Relaxed surfaces of Sc2SeS2 (Immm)

Miller indices refer to the conventional cell with roughly a = 3.8 Å, b = 5.1 Å, c = 11.9 Å. A slab's termination, or an adsorbate's site, needn't be the most stable one. Unless it was free, the lattice is the bulk crystal's, which may come from another functional.

A (011) slab (6 S, 6 Sc and 3 Se atoms), relaxed in r2SCAN:
15
Lattice="3.7652 0 0 1.8826 6.4575 0 0 0 27.1983" pbc="T T F"
S 1.883 5.115 7.494
Sc 3.765 3.743 8.365
Se 1.883 1.808 8.728
Sc 3.765 0.082 9.594
S 3.765 4.993 10.464
S 3.765 0.936 12.104
Sc 3.765 5.843 12.897
Se 1.883 4.048 13.599
Sc 3.765 2.252 14.302
S 1.883 0.701 15.094
S 3.765 3.102 16.734
Sc 1.883 1.556 17.605
Se 1.883 6.287 18.471
Sc 3.765 4.353 18.834
S 1.883 2.98 19.704

A (010) slab (12 S, 12 Sc and 6 Se atoms), relaxed in r2SCAN:
30
Lattice="3.7652 0 0 0 11.8601 0 0 0 27.6811" pbc="T T F"
Se 0 5.93 7.059
S 0 2.386 7.412
S 0 9.474 7.412
Sc 1.883 4.002 7.618
Sc 1.883 7.858 7.618
Sc 0 1.948 9.908
Sc 0 9.912 9.908
Se 1.883 0 9.956
S 1.883 3.73 10.048
S 1.883 8.13 10.048
S 0 2.265 12.528
S 0 9.595 12.528
Sc 1.883 3.999 12.623
Se 0 5.93 12.614
Sc 1.883 7.861 12.623
Se 1.883 0 15.067
Sc 0 1.931 15.058
Sc 0 9.929 15.058
S 1.883 3.665 15.153
S 1.883 8.195 15.153
S 0 2.2 17.633
S 0 9.66 17.633
Se 0 5.93 17.725
Sc 1.883 3.982 17.773
Sc 1.883 7.878 17.773
Sc 0 1.928 20.063
Sc 0 9.932 20.063
S 1.883 3.544 20.269
S 1.883 8.316 20.269
Se 1.883 0 20.622
